Relaxed crystal structures

Ta2CuGa3 (P63/mmc), relaxed in r2SCAN:
{"group": "P6_3/mmc", "cell": {"a": 5.053, "c": 7.937}, "sites": [["Ta", "4f", "1/3", "2/3", 0.0669], ["Cu", "2a", 0, 0, 0], ["Ga", "6h", 0.8299, 0.6598, 0.25]]}

Ta2NiGa3 (P63/mmc), relaxed in r2SCAN:
{"group": "P6_3/mmc", "cell": {"a": 5.048, "c": 7.814}, "sites": [["Ta", "4f", "1/3", "2/3", 0.0673], ["Ni", "2a", 0, 0, 0], ["Ga", "6h", 0.8313, 0.6626, 0.25]]}

Ta5Ga3B (P63/mcm), relaxed in r2SCAN:
{"group": "P6_3/mcm", "cell": {"a": 7.733, "c": 5.308}, "sites": [["Ta", "4d", "1/3", "2/3", 0], ["Ta", "6g", 0.2431, 0, 0.25], ["Ga", "6g", 0.5982, 0, 0.25], ["B", "2b", 0, 0, 0]]}

Ta3Ga2N (P4132), relaxed in r2SCAN:
{"group": "P4_132", "cell": {"a": 6.98}, "sites": [["Ta", "12d", 0.125, 0.2041, 0.4541], ["Ga", "8c", 0.0689, 0.0689, 0.0689], ["N", "4a", 0.375, 0.375, 0.375]]}

Ta3Ga2 (P4132), relaxed in r2SCAN:
{"group": "P4_132", "cell": {"a": 6.905}, "sites": [["Ta", "12d", 0.125, 0.2061, 0.4561], ["Ga", "8c", 0.0644, 0.0644, 0.0644]]}
